Relaxed structures from a DFT study of F on O's site in amorphous In-Ga-Zn oxide (In:Ga:Zn = 2:1:2)

They can include metastable forms and reference structures, such as a clean host or a free molecule. Learned potentials proposed many of the starting structures, and made any amorphous part.

A periodic cell (FGa14In28O90Zn28, charge +1), relaxed in r2SCAN:
161
Lattice="12.712 0 0 0 12.712 0 0 0 12.712" pbc="T T T"
In 6.475 3.414 0.034
Ga 1.731 4.31 0.041
O 2.304 2.542 0.136
O 7.858 7.456 0.337
In 0.462 11.862 0.326
In 8.9 5.638 0.373
O 7.844 1.931 0.578
O 10.224 0.471 0.727
O 0.337 5.551 0.745
O 9.922 3.557 0.75
Zn 11.784 3.847 0.81
Zn 3.632 6.306 0.812
O 7.357 11.723 0.765
In 1.321 8.802 0.909
O 9.677 9.802 0.952
O 5.119 2.089 1.071
Zn 6.126 8.337 1.176
O 5.379 6.54 1.427
Zn 3.718 11.171 1.449
Zn 6.441 0.595 1.648
O 10.394 6.628 1.591
Ga 10.709 8.456 1.577
O 7.352 4.553 1.741
O 2.72 4.767 1.669
O 0.114 0.618 1.752
O 1.803 10.777 1.771
O 4.507 9.462 1.98
Zn 3.743 3.134 2.066
Zn 8.26 10.475 2.085
In 8.682 2.97 2.405
O 1.769 7.45 2.503
In 11.008 0.147 2.627
O 12.578 3.458 2.589
O 12.182 9.162 2.582
O 4.949 12.132 2.686
Ga 0.951 1.93 2.755
Ga 6.085 5.578 2.8
O 6.97 9.264 2.804
O 2.716 1.783 2.943
In 1.037 5.328 2.851
O 9.473 11.563 3.188
O 7.212 1.617 3.301
O 5.089 4.014 3.392
In 3.506 8.33 3.429
Ga 5.683 10.542 3.442
Zn 10.419 6.318 3.567
O 9.826 8.407 3.642
Zn 1.347 10.772 3.632
O 9.945 1.595 3.719
O 9.66 4.424 3.687
Ga 0.303 8.055 3.813
Zn 3.662 0.385 3.92
O 12.347 6.377 3.991
O 7.222 6.314 4.14
O 4.577 6.695 4.069
Zn 7.981 8.211 4.117
O 12.219 11.629 4.106
Ga 5.92 2.567 4.274
In 10.677 10.171 4.416
In 8.38 0.185 4.548
O 0.228 1.699 4.513
O 2.026 4.527 4.502
In 11.116 3.131 4.574
O 1.73 9.021 4.569
O 6.898 11.391 4.619
Zn 3.806 4.99 4.674
O 4.563 9.698 4.652
O 2.23 12.081 4.788
O 4.797 1.412 5.098
Ga 0.592 0.04 5.233
In 8.328 4.937 5.4
O 6.813 3.468 5.584
O 12.015 8.761 5.616
Zn 1.434 3.243 5.656
O 10.039 6.227 5.766
In 5.816 7.037 5.771
O 9.562 11.295 5.848
O 7.39 8.6 6.026
O 12.241 3.647 6.235
O 9.541 3.416 6.28
O 4.541 5.307 6.444
O 7.674 0.597 6.53
Ga 11.017 7.546 6.526
Zn 1.146 8.727 6.468
In 7.477 10.74 6.52
Zn 5.69 0.617 6.601
In 4.026 10.078 6.56
O 12.591 12.609 6.903
O 1.748 2.128 7.145
O 7.287 5.863 7.093
O 4.68 8.146 7.129
Zn 10.592 12.212 7.135
O 2.138 10.155 7.337
O 5.443 11.442 7.267
Zn 8.635 2.083 7.418
In 5.812 3.91 7.367
In 10.732 4.694 7.422
F 9.81 8.642 7.507
O 1.698 7.348 7.685
Zn 7.883 7.677 7.692
In 12.433 2.093 7.807
O 10.41 1.317 7.988
O 4.867 1.999 7.977
In 3.722 6.516 8.045
O 11.574 6.603 8.004
Ga 3.061 1.632 8.312
O 8.092 10.472 8.456
In 1.001 11.696 8.469
O 2.919 12.55 8.608
O 7.357 2.994 8.664
O 2.578 4.911 8.784
In 0.691 5.776 8.75
O 12.216 3.957 8.918
O 10.816 11.357 8.867
Zn 2.254 8.994 9.069
Zn 4.631 11.673 9.098
O 9.63 4.99 9.175
O 5.433 5.097 9.158
Ga 9.717 9.958 9.275
O 0.112 0.815 9.514
O 0.58 9.938 9.47
Zn 6.179 1.739 9.622
In 7.576 5.06 9.558
O 8.107 7.297 9.584
Zn 10.254 6.851 9.761
O 3.488 7.615 9.843
Zn 7.704 11.787 9.862
In 10.747 0.443 9.976
O 3.697 10.243 10.019
O 2.813 2.279 10.057
In 3.9 4.1 10.204
O 10.761 8.714 10.17
O 5.994 12.565 10.186
Zn 10.985 4.075 10.52
O 0.448 6.637 10.662
O 8.622 10.268 10.903
O 8.899 0.252 10.955
O 10.626 2.266 11.05
Ga 12.23 9.67 11.003
In 0.985 1.933 11.076
O 5.262 2.684 11.126
Zn 2.272 6.846 11.102
Zn 4.285 8.763 11.21
Zn 2.679 11.243 11.224
In 7.77 8.44 11.314
O 10.552 5.805 11.543
O 7.638 4.696 11.606
O 11.542 11.347 11.702
O 1.798 0.147 11.79
O 0.141 3.643 11.826
O 3.08 5.176 11.785
O 5.946 9.299 11.984
O 1.185 10.121 11.994
Zn 6.017 11.287 12.142
In 3.859 1.337 12.178
Ga 12.098 6.546 12.195
Ga 9.474 1.842 12.41
In 9.466 11.482 12.448
O 4.228 11.985 12.45
O 2.972 7.913 12.604
O 12.077 8.338 12.69

A periodic cell (FGa14In28O90Zn28, charge +1), relaxed in HSE06:
161
Lattice="12.712 0 0 0 12.712 0 0 0 12.712" pbc="T T T"
In 6.502 3.394 0.041
Ga 1.742 4.291 0.038
O 12.13 8.306 0.034
O 2.34 2.534 0.104
O 7.821 7.43 0.307
In 0.472 11.851 0.323
In 8.905 5.649 0.372
O 7.862 1.926 0.592
O 10.233 0.453 0.732
O 0.342 5.525 0.726
O 9.925 3.553 0.759
Zn 11.794 3.825 0.79
Zn 3.653 6.278 0.801
In 1.405 8.786 0.843
O 7.365 11.723 0.764
O 9.675 9.788 0.947
O 5.141 2.105 1.092
Zn 6.103 8.329 1.186
O 5.37 6.534 1.48
Ga 10.777 8.459 1.472
Zn 3.719 11.156 1.459
O 10.343 6.67 1.6
Zn 6.462 0.593 1.669
O 7.361 4.541 1.741
O 2.709 4.762 1.664
O 1.779 10.745 1.74
O 0.112 0.575 1.772
O 4.466 9.434 1.978
Zn 3.743 3.14 2.09
Zn 8.261 10.464 2.081
In 8.694 2.976 2.41
O 1.735 7.48 2.472
In 10.997 0.134 2.633
O 12.597 3.45 2.558
Ga 0.934 1.917 2.748
O 12.054 9.194 2.673
O 4.949 12.12 2.689
In 1.022 5.324 2.835
Ga 6.106 5.546 2.804
O 6.946 9.28 2.804
O 2.7 1.778 2.92
O 9.466 11.556 3.191
O 7.231 1.626 3.315
O 5.092 4.015 3.412
In 3.476 8.338 3.445
Ga 5.677 10.55 3.463
Zn 10.39 6.368 3.575
Zn 1.304 10.773 3.608
O 9.948 1.591 3.714
O 9.65 4.428 3.7
Ga 0.277 8.059 3.79
Zn 3.648 0.393 3.917
O 9.763 8.351 3.851
O 12.335 6.378 3.951
O 4.522 6.725 4.125
O 12.184 11.636 4.112
O 7.187 6.298 4.162
Zn 7.909 8.23 4.161
Ga 5.934 2.568 4.286
In 10.667 10.137 4.401
In 8.387 0.168 4.55
O 0.207 1.714 4.505
O 2.013 4.532 4.484
O 1.698 9.022 4.54
In 11.073 3.129 4.599
O 4.516 9.737 4.639
O 6.905 11.382 4.637
Zn 3.789 5.002 4.687
O 2.186 12.101 4.735
O 4.812 1.4 5.082
Ga 0.56 0.048 5.207
In 8.324 4.941 5.411
Zn 1.389 3.242 5.622
O 6.808 3.481 5.595
O 12.018 8.746 5.643
O 10.047 6.177 5.833
In 5.796 7.001 5.79
O 9.573 11.29 5.845
O 7.319 8.608 6.07
O 12.215 3.637 6.234
O 9.533 3.422 6.286
O 7.689 0.602 6.513
O 4.52 5.283 6.475
Ga 10.997 7.548 6.53
Zn 1.146 8.743 6.454
In 7.504 10.735 6.527
Zn 5.707 0.605 6.584
In 4.075 10.05 6.571
O 12.604 12.619 6.893
O 1.744 2.162 7.142
O 7.265 5.863 7.085
O 4.665 8.121 7.126
Zn 10.609 12.197 7.142
O 2.18 10.159 7.306
O 5.463 11.43 7.265
Zn 8.64 2.083 7.416
In 5.829 3.919 7.381
In 10.721 4.705 7.427
F 9.785 8.62 7.524
O 1.682 7.343 7.667
Zn 7.851 7.668 7.713
In 12.44 2.113 7.811
O 10.428 1.323 7.982
O 4.881 2.01 7.96
In 3.678 6.517 8.024
O 11.561 6.616 8.024
Ga 3.073 1.658 8.28
In 1.053 11.732 8.41
O 8.107 10.483 8.461
O 2.941 12.579 8.579
O 7.364 2.992 8.672
In 0.673 5.797 8.749
O 2.566 4.957 8.848
O 12.209 3.979 8.903
O 10.801 11.377 8.895
Zn 2.271 9.024 9.041
Zn 4.649 11.691 9.086
O 9.619 4.99 9.177
O 5.458 5.065 9.184
Ga 9.72 9.968 9.292
O 0.61 10.008 9.423
O 0.119 0.837 9.505
Zn 6.165 1.748 9.623
In 7.585 5.037 9.589
O 8.111 7.293 9.606
Zn 10.261 6.865 9.76
O 3.494 7.639 9.804
Zn 7.728 11.795 9.867
In 10.752 0.479 9.96
O 2.83 2.296 10.02
O 3.706 10.268 10.01
In 3.914 4.092 10.207
O 10.805 8.744 10.171
O 6.015 12.565 10.184
Zn 10.972 4.076 10.507
O 0.481 6.651 10.659
Ga 12.26 9.74 10.935
O 8.627 10.251 10.912
O 8.934 0.233 10.963
O 10.601 2.276 11.049
In 1.035 1.927 11.051
O 5.267 2.674 11.149
Zn 2.327 6.8 11.058
Zn 4.296 8.771 11.173
Zn 2.683 11.262 11.212
In 7.751 8.442 11.314
O 10.573 5.82 11.544
O 7.653 4.679 11.625
O 11.561 11.34 11.728
O 1.787 0.143 11.793
O 0.169 3.607 11.82
O 3.105 5.15 11.792
O 5.944 9.303 11.976
O 1.19 10.106 11.956
Zn 6.018 11.288 12.149
In 3.897 1.34 12.22
Ga 12.136 6.535 12.176
Ga 9.49 1.831 12.427
In 9.482 11.47 12.445
O 4.228 11.997 12.463
O 3.015 7.881 12.566

A periodic cell (FGa14In28O90Zn28, charge -1), relaxed in r2SCAN:
161
Lattice="12.712 0 0 0 12.712 0 0 0 12.712" pbc="T T T"
In 6.487 3.436 0.03
O 2.357 2.581 0.069
Ga 1.706 4.324 0.107
O 7.923 7.53 0.313
In 0.394 11.854 0.256
In 8.913 5.696 0.376
O 7.873 1.942 0.579
O 10.253 0.344 0.706
O 9.897 3.728 0.655
O 0.422 5.679 0.703
Zn 3.667 6.316 0.722
Zn 11.746 3.701 0.868
In 1.224 8.769 0.883
O 7.401 11.674 0.873
O 9.757 9.848 1.015
O 5.186 2.081 1.097
Zn 6.252 8.294 1.212
O 5.413 6.538 1.365
Zn 3.701 11.208 1.496
O 2.835 4.786 1.645
Zn 6.53 0.608 1.672
O 0.133 0.465 1.772
O 7.327 4.582 1.754
O 10.263 6.705 1.777
O 1.863 10.704 1.799
Ga 10.587 8.522 1.923
O 4.617 9.496 1.916
Zn 3.756 3.117 2.076
O 0.351 3.44 2.196
In 8.745 3.056 2.336
Zn 8.432 10.429 2.321
O 12.324 9.034 2.441
O 1.772 7.418 2.488
In 10.994 0.113 2.692
O 2.82 1.58 2.746
Ga 1.036 1.814 2.658
O 5.032 12.084 2.705
In 1.138 5.327 2.833
Ga 6.033 5.6 2.806
O 7.064 9.173 2.857
O 10.468 2.056 2.973
In 3.457 8.377 3.25
O 7.292 1.675 3.346
O 5.066 4.021 3.411
Ga 5.769 10.459 3.379
O 9.386 11.736 3.385
Zn 10.479 5.998 3.562
O 9.813 8.906 3.642
Zn 1.228 10.7 3.589
Ga 0.28 8.021 3.841
Zn 3.711 0.322 3.902
O 9.505 4.332 3.883
O 4.436 6.693 3.921
O 12.369 6.296 3.97
O 7.066 6.37 4.207
O 12.273 11.586 4.155
Ga 5.921 2.596 4.27
Zn 8.199 8.073 4.263
O 0.447 1.636 4.449
O 2.053 4.499 4.523
O 1.773 9.004 4.568
O 4.681 9.537 4.608
In 8.214 0.261 4.684
Zn 3.809 5.016 4.741
O 6.912 11.32 4.659
In 10.71 2.727 4.898
O 2.368 11.905 4.879
In 10.488 10.445 4.982
O 4.824 1.386 5.051
Ga 0.682 12.702 5.238
O 9.657 6.638 5.346
O 10.092 0.788 5.428
Zn 1.259 3.184 5.535
In 8.214 5.011 5.472
In 5.534 7.452 5.546
O 6.76 3.46 5.626
O 12.052 8.612 5.553
O 7.282 8.56 6.092
In 3.631 10.313 6.212
O 12.095 3.464 6.252
O 4.675 5.524 6.401
Ga 10.927 7.426 6.355
O 9.35 3.482 6.465
Zn 1.057 8.654 6.483
In 7.109 10.682 6.61
O 7.52 0.461 6.731
Zn 5.569 0.689 6.683
O 12.654 12.668 6.911
O 4.387 8.352 7.031
Zn 10.565 12.399 6.967
O 1.745 2.203 7.115
O 5.164 11.449 7.124
O 1.939 10.168 7.316
In 5.816 4.018 7.393
O 7.47 5.685 7.366
Zn 8.581 1.972 7.524
F 9.78 8.509 7.485
In 10.693 4.434 7.656
O 11.536 6.356 7.694
O 1.656 7.339 7.709
Zn 7.826 7.578 7.678
In 12.494 2.018 7.86
O 4.805 2.1 7.942
In 3.724 6.592 8.01
O 10.415 1.444 8.167
Ga 3.019 1.666 8.282
O 7.977 10.424 8.431
In 0.939 11.678 8.509
O 2.857 12.573 8.533
In 0.685 5.706 8.642
O 7.323 2.986 8.713
O 2.615 4.924 8.686
O 10.671 11.412 8.671
O 12.285 3.877 9.003
Zn 2.249 9.008 9.024
Zn 4.534 11.645 9.024
Ga 9.669 9.953 9.138
O 5.398 5.123 9.188
O 9.698 4.951 9.383
O 0.539 9.896 9.477
O 0.123 0.749 9.577
Zn 6.112 1.763 9.595
In 7.587 5.036 9.56
O 8.086 7.276 9.592
Zn 10.182 6.848 9.845
O 3.482 7.626 9.83
Zn 7.622 11.777 9.89
In 10.744 0.367 10.002
O 2.771 2.306 10.011
O 10.703 8.711 10.04
O 3.632 10.254 10.016
O 5.93 12.601 9.976
In 3.855 4.113 10.19
O 0.42 6.571 10.531
Zn 11.048 4.038 10.694
O 8.601 10.273 10.848
O 8.859 0.245 10.983
Zn 2.221 6.846 11.045
Ga 12.192 9.608 10.977
In 1 1.952 11.095
O 10.699 2.181 11.145
O 5.231 2.692 11.143
Zn 4.224 8.775 11.219
In 7.741 8.445 11.259
Zn 2.694 11.259 11.275
O 7.573 4.781 11.624
O 10.554 5.875 11.613
O 11.494 11.332 11.562
O 1.835 0.174 11.834
O 3.021 5.193 11.751
O 0.123 3.652 11.857
O 5.921 9.242 11.964
O 1.188 10.182 12.008
Ga 12.159 6.557 12.127
In 3.895 1.33 12.226
Ga 9.456 1.685 12.385
Zn 6 11.119 12.431
In 9.433 11.404 12.445
O 12.132 8.361 12.468
O 4.273 11.972 12.476
O 2.921 7.92 12.572

A periodic cell (FGa14In28O90Zn28, charge -1), relaxed in HSE06:
161
Lattice="12.712 0 0 0 12.712 0 0 0 12.712" pbc="T T T"
O 2.385 2.583 0.029
In 6.505 3.439 0.03
Ga 1.707 4.309 0.102
O 7.887 7.508 0.289
In 0.428 11.851 0.256
In 8.922 5.718 0.378
O 7.896 1.965 0.579
O 10.225 0.289 0.708
O 9.911 3.852 0.737
O 0.415 5.654 0.682
Zn 3.658 6.313 0.723
Zn 11.757 3.737 0.849
In 1.236 8.771 0.875
O 7.4 11.693 0.887
O 9.726 9.82 1.028
O 5.212 2.097 1.116
Zn 6.246 8.281 1.233
O 5.387 6.544 1.415
Zn 3.694 11.198 1.517
O 2.83 4.774 1.637
Zn 6.537 0.615 1.704
O 0.115 0.458 1.752
O 7.3 4.564 1.76
O 10.216 6.74 1.807
O 1.847 10.705 1.797
O 4.597 9.485 1.937
Ga 10.563 8.535 1.979
Zn 3.763 3.122 2.106
O 0.38 3.43 2.162
In 8.762 3.072 2.323
Zn 8.413 10.472 2.316
O 12.319 9.017 2.428
O 1.779 7.414 2.466
Ga 1.034 1.8 2.636
In 10.986 0.123 2.68
O 2.818 1.559 2.702
O 5.026 12.07 2.725
In 1.145 5.315 2.82
Ga 6.035 5.58 2.818
O 7.059 9.191 2.856
O 10.459 2.051 2.986
In 3.449 8.365 3.263
O 7.306 1.682 3.361
O 5.061 4.021 3.439
Ga 5.759 10.453 3.397
O 9.392 11.755 3.393
Zn 10.471 5.97 3.553
Zn 1.217 10.693 3.591
O 9.8 8.936 3.678
Ga 0.276 8.006 3.822
Zn 3.698 0.333 3.907
O 9.48 4.319 3.903
O 12.37 6.282 3.927
O 4.411 6.705 3.966
O 12.261 11.597 4.144
O 7.047 6.368 4.218
Ga 5.937 2.603 4.283
Zn 8.181 8.086 4.27
O 0.471 1.624 4.425
O 2.046 4.501 4.517
O 1.762 8.988 4.545
O 4.666 9.538 4.615
In 8.212 0.255 4.69
O 6.925 11.308 4.669
Zn 3.797 5.022 4.767
In 10.661 2.73 4.91
O 2.354 11.906 4.868
O 4.834 1.387 5.039
In 10.476 10.466 4.993
Ga 0.673 12.7 5.225
O 9.645 6.637 5.326
O 10.051 0.82 5.46
Zn 1.227 3.181 5.509
In 8.205 5.023 5.483
O 12.06 8.586 5.533
O 6.753 3.479 5.64
In 5.525 7.444 5.561
O 7.26 8.559 6.103
O 12.071 3.431 6.238
In 3.648 10.3 6.224
Ga 10.931 7.408 6.324
O 4.671 5.526 6.431
O 9.342 3.511 6.484
Zn 1.06 8.655 6.466
In 7.114 10.677 6.612
O 7.516 0.457 6.728
Zn 5.572 0.688 6.674
O 12.661 12.674 6.907
O 4.381 8.348 7.031
Zn 10.569 12.394 6.974
O 1.736 2.221 7.106
O 5.172 11.437 7.116
O 1.945 10.177 7.295
In 5.825 4.029 7.408
O 7.465 5.689 7.376
Zn 8.581 1.976 7.513
F 9.792 8.461 7.485
O 11.578 6.313 7.615
In 10.698 4.431 7.662
O 1.654 7.345 7.704
Zn 7.83 7.577 7.687
In 12.497 2.024 7.852
O 4.808 2.11 7.925
In 3.702 6.603 8.005
O 10.425 1.462 8.175
Ga 3.021 1.687 8.253
O 7.992 10.402 8.42
In 0.965 11.701 8.487
O 2.864 12.595 8.517
In 0.684 5.707 8.626
O 7.327 2.988 8.719
O 2.616 4.954 8.709
O 10.648 11.436 8.706
O 12.281 3.879 8.987
Zn 2.26 9.026 9.008
Zn 4.541 11.661 9.017
Ga 9.68 9.955 9.146
O 5.413 5.093 9.211
O 9.704 4.975 9.377
O 0.567 9.944 9.474
O 0.127 0.765 9.574
Zn 6.09 1.778 9.595
In 7.598 5.023 9.569
O 8.078 7.278 9.611
O 3.484 7.64 9.814
Zn 10.157 6.868 9.885
Zn 7.631 11.755 9.875
O 5.956 12.605 9.945
In 10.758 0.4 9.991
O 2.773 2.337 9.966
O 10.735 8.725 10.022
O 3.643 10.271 10.011
In 3.859 4.114 10.195
O 0.439 6.55 10.51
Zn 11.042 4.03 10.692
O 8.595 10.241 10.849
O 8.886 0.19 10.986
Zn 2.243 6.824 11.025
Ga 12.228 9.618 10.965
In 1.049 1.952 11.072
O 10.631 2.188 11.168
O 5.226 2.681 11.167
Zn 4.207 8.783 11.215
In 7.698 8.438 11.257
Zn 2.712 11.273 11.278
O 7.58 4.78 11.626
O 10.567 5.893 11.614
O 11.525 11.317 11.586
O 1.843 0.183 11.833
O 0.13 3.617 11.841
O 3.027 5.181 11.753
O 5.907 9.245 11.968
O 1.22 10.191 12.011
Ga 12.185 6.558 12.1
In 3.925 1.332 12.284
Ga 9.401 1.564 12.348
O 12.191 8.357 12.427
In 9.488 11.335 12.423
Zn 5.998 11.105 12.477
O 4.279 11.983 12.501
O 2.915 7.912 12.559

A periodic cell (Ga14In28O91Zn28), relaxed in r2SCAN:
161
Lattice="12.712 0 0 0 12.712 0 0 0 12.712" pbc="T T T"
O 2.393 2.586 0.045
In 6.606 3.384 0.012
Ga 1.816 4.351 0.067
In 12.561 12.22 0.143
In 8.967 5.69 0.283
O 8.078 7.619 0.258
O 8.011 1.893 0.618
O 10.003 3.625 0.601
O 10.504 0.278 0.72
Zn 11.869 3.817 0.746
O 0.447 5.62 0.728
Zn 3.754 6.361 0.765
O 7.465 11.687 0.765
In 1.238 8.794 0.973
O 9.951 9.948 1.05
O 5.285 2.108 1.127
Zn 6.38 8.348 1.14
O 5.533 6.568 1.328
Zn 3.903 11.122 1.427
Ga 10.718 8.356 1.525
O 2.901 4.797 1.634
O 10.409 6.546 1.627
Zn 6.595 0.609 1.68
O 7.421 4.599 1.696
O 4.893 9.473 1.897
O 0.267 0.219 2.027
Zn 3.831 3.145 2.12
O 0.376 3.349 2.144
O 2.355 10.208 2.169
Zn 8.475 10.513 2.164
In 8.807 3.108 2.343
O 1.787 7.383 2.505
Ga 1.111 1.762 2.642
O 12.237 9.024 2.642
O 2.903 1.558 2.697
O 5.173 12.098 2.693
In 1.161 5.239 2.81
Ga 6.128 5.609 2.762
O 7.226 9.26 2.843
In 11.094 0.11 2.96
O 10.453 2.023 3.004
In 3.504 8.498 3.174
O 7.398 1.655 3.384
O 5.167 4.043 3.397
Ga 5.863 10.469 3.389
O 9.599 11.435 3.515
Zn 10.502 6.193 3.637
O 9.88 8.267 3.649
Zn 1.401 10.706 3.694
O 9.566 4.426 3.843
Zn 3.825 0.321 3.855
O 4.458 6.77 3.884
Ga 0.454 7.888 3.859
O 12.439 6.231 3.982
O 7.119 6.358 4.198
Zn 8.064 8.131 4.187
In 10.972 9.925 4.228
Ga 6.001 2.595 4.277
O 12.418 11.484 4.311
O 0.515 1.614 4.441
O 2.163 4.411 4.434
O 4.701 9.629 4.613
In 8.28 0.221 4.749
Zn 3.866 5.07 4.688
O 1.816 8.918 4.678
O 7.003 11.298 4.724
In 10.73 2.773 4.886
O 2.486 11.932 4.929
O 4.884 1.391 5.041
Ga 0.828 0.03 5.298
O 10.264 0.645 5.29
Zn 1.317 3.197 5.515
In 8.259 5.005 5.467
O 6.77 3.504 5.636
In 5.502 7.435 5.567
O 12.041 8.64 5.616
O 10.039 6.227 5.841
O 7.257 8.524 6.029
O 12.146 3.526 6.183
In 3.629 10.343 6.26
O 9.412 3.448 6.425
O 4.643 5.558 6.412
Zn 1.097 8.641 6.528
In 6.972 10.542 6.648
O 7.578 0.628 6.694
Zn 5.63 0.707 6.687
Ga 10.896 7.632 6.659
O 0.02 0.063 6.908
Zn 10.688 12.557 6.965
O 1.794 2.284 7.126
O 4.428 8.419 7.064
O 5.159 11.481 7.223
O 7.451 5.711 7.323
In 5.823 4.044 7.396
In 10.753 4.716 7.43
O 1.912 10.2 7.38
O 9.665 8.71 7.461
Zn 8.597 2.087 7.577
Zn 8.071 7.534 7.593
In 12.518 2.152 7.849
O 1.72 7.418 7.824
O 4.853 2.084 7.968
O 11.6 6.611 8.047
O 10.434 1.484 8.136
In 3.794 6.643 8.085
Ga 3.051 1.681 8.277
O 8.168 10.797 8.25
O 10.897 11.396 8.493
In 0.905 11.732 8.525
O 2.859 12.595 8.521
O 7.309 3.003 8.75
O 2.654 5.009 8.797
In 0.735 5.801 8.791
O 12.295 3.996 8.907
Ga 9.794 9.939 8.912
Zn 2.322 9.075 9.085
O 9.719 4.893 9.239
O 5.432 5.157 9.187
Zn 4.481 11.699 9.155
O 0.14 0.832 9.509
In 7.644 5.065 9.525
Zn 6.126 1.743 9.633
O 8.181 7.245 9.587
Zn 10.302 6.874 9.751
O 0.778 10.104 9.831
Zn 7.736 11.891 9.767
In 10.763 0.372 9.919
O 3.614 7.736 9.879
O 2.843 2.314 10.015
O 10.801 8.789 10.068
In 3.926 4.122 10.217
O 3.554 10.379 10.221
O 5.969 12.542 10.171
Zn 11.028 4.002 10.521
O 0.542 6.764 10.65
O 8.64 10.308 10.694
O 8.907 0.337 10.957
In 1.027 2.017 11.032
Zn 2.375 6.913 11.084
Ga 12.141 9.665 11.065
O 10.913 2.136 11.169
O 5.286 2.69 11.171
In 7.791 8.494 11.167
Zn 4.283 8.903 11.31
Zn 2.278 11.217 11.328
O 11.319 11.397 11.337
O 10.627 5.834 11.5
O 7.661 4.743 11.592
O 0.257 3.784 11.732
O 3.148 5.254 11.781
O 1.553 0.195 11.876
O 6.029 9.382 11.901
Ga 12.196 6.504 12.14
Zn 6.036 11.359 12.081
In 3.943 1.363 12.294
O 0.812 10.37 12.429
In 9.371 11.435 12.351
Ga 9.665 1.765 12.473
O 4.241 12.045 12.493
O 2.959 8.015 12.645
O 12.021 8.287 12.674
